Relaxed structures: P63mc GaN(11-20) on R-3 ZnSnF6(01-12)

1 cell of GaN(11-20) on 1 of ZnSnF6(01-12), with [0001] along [2-1-10]; the film is strained by −0.5% and −3.5% in the plane and +1.3% along its normal. The learned potential PET-MAD placed the film on the substrate, for up to three pairs of terminations. DFT then relaxed up to 6 Å on each side of the interface, with the rest of the substrate held and the rest of the film rigid, and the same atoms of each slab alone.

The interface (30 F, 24 Ga, 24 N, 5 Sn and 5 Zn atoms), relaxed in r2SCAN+rVV10:
88
Lattice="5 0 0 0 5.4848 0 0 0 50.4" pbc="T T F"
F 3.209 4.758 6.977
F 1.49 2.898 8.229
F 0.847 0.159 8.285
Sn 2.477 4.571 8.72
Zn 0.012 1.805 8.921
F 3.369 0.788 9.315
F 4.037 3.456 9.302
F 1.826 4.374 10.594
F 0.788 1.616 10.736
F 3.407 2.421 11.975
F 4.126 5.192 11.969
Sn 0 1.39 12.526
Zn 2.5 4.132 12.526
F 1.609 0.372 13.067
F 0.87 3.082 13.073
F 4.261 1.165 14.348
F 3.239 3.894 14.385
F 1.63 1.977 15.66
F 0.891 4.687 15.666
Zn 0 0.927 16.207
Sn 2.5 3.669 16.207
F 4.109 2.651 16.749
F 3.37 5.361 16.754
F 1.761 3.444 18.03
F 0.739 0.689 18.067
F 3.391 1.481 19.348
F 4.13 4.256 19.342
Sn 4.994 0.455 19.878
Zn 2.492 3.209 19.9
F 1.648 4.974 20.328
F 0.869 2.132 20.453
F 4.289 0.129 21.699
F 3.205 3.073 21.786
F 1.059 3.922 22.65
F 1.663 1.026 23.065
F 4.224 1.786 23.573
Sn 2.412 2.76 23.586
Zn 0.036 5.357 23.57
F 3.081 4.621 24.305
F 0.714 3.235 24.809
N 0.354 0.214 25.614
N 2.834 2.065 25.64
Ga 2.217 0.26 25.76
Ga 4.721 1.979 25.787
Ga 4.761 4.769 27.223
Ga 2.22 2.952 27.267
N 2.835 4.782 27.275
N 0.308 2.934 27.359
N 0.315 0.18 28.873
Ga 2.236 0.195 28.896
N 2.811 2.035 28.88
Ga 4.732 2.02 28.928
N 0.317 2.927 30.519
Ga 2.235 2.93 30.499
N 2.817 4.77 30.495
Ga 4.739 4.765 30.49
N 0.313 0.178 32.107
Ga 2.236 0.184 32.108
N 2.813 2.025 32.108
Ga 4.735 2.019 32.107
N 0.313 2.921 33.719
Ga 2.236 2.926 33.72
N 2.813 4.767 33.72
Ga 4.735 4.762 33.719
N 0.313 0.178 35.331
Ga 2.236 0.184 35.332
N 2.813 2.025 35.332
Ga 4.735 2.019 35.331
N 0.313 2.921 36.943
Ga 2.236 2.926 36.944
N 2.813 4.767 36.944
Ga 4.735 4.762 36.943
N 0.313 0.178 38.555
Ga 2.236 0.184 38.556
N 2.813 2.025 38.556
Ga 4.735 2.019 38.555
Ga 2.228 2.933 40.145
Ga 4.728 4.754 40.144
N 0.304 2.911 40.172
N 2.805 4.776 40.172
N 0.313 0.174 41.772
Ga 2.232 0.2 41.815
N 2.812 2.027 41.772
Ga 4.731 2.001 41.815
Ga 2.113 3.106 43.178
Ga 4.614 4.579 43.176
N 0.314 2.88 43.415
N 2.815 4.806 43.415

The strained slab of P63mc GaN(11-20) alone (24 Ga and 24 N atoms), relaxed in r2SCAN+rVV10:
48
Lattice="5 0 0 0 5.4848 0 0 0 32" pbc="T T F"
N 0.324 0.143 7.116
N 2.824 2.053 7.116
Ga 2.128 0.349 7.334
Ga 4.628 1.847 7.334
Ga 2.245 2.936 8.711
Ga 4.745 4.744 8.711
N 0.327 2.918 8.754
N 2.828 4.763 8.755
N 0.317 0.166 10.358
Ga 2.239 0.188 10.378
N 2.817 2.03 10.359
Ga 4.739 2.009 10.378
N 0.322 2.919 11.973
Ga 2.243 2.923 11.968
N 2.822 4.763 11.973
Ga 4.743 4.758 11.967
N 0.321 0.176 13.578
Ga 2.243 0.181 13.579
N 2.82 2.022 13.579
Ga 4.742 2.016 13.577
N 0.321 2.918 15.19
Ga 2.243 2.923 15.191
N 2.82 4.764 15.191
Ga 4.742 4.759 15.19
N 0.321 0.176 16.802
Ga 2.243 0.181 16.803
N 2.82 2.022 16.803
Ga 4.742 2.016 16.802
N 0.321 2.918 18.414
Ga 2.243 2.923 18.415
N 2.82 4.764 18.415
Ga 4.742 4.759 18.414
N 0.321 0.176 20.026
Ga 2.243 0.181 20.027
N 2.82 2.022 20.027
Ga 4.742 2.016 20.026
N 0.312 2.908 21.642
Ga 2.236 2.93 21.616
N 2.812 4.773 21.643
Ga 4.736 4.751 21.614
N 0.32 0.171 23.242
N 2.82 2.024 23.243
Ga 2.239 0.197 23.285
Ga 4.738 1.998 23.286
Ga 2.121 3.103 24.649
Ga 4.621 4.576 24.647
N 0.322 2.877 24.885
N 2.823 4.803 24.886
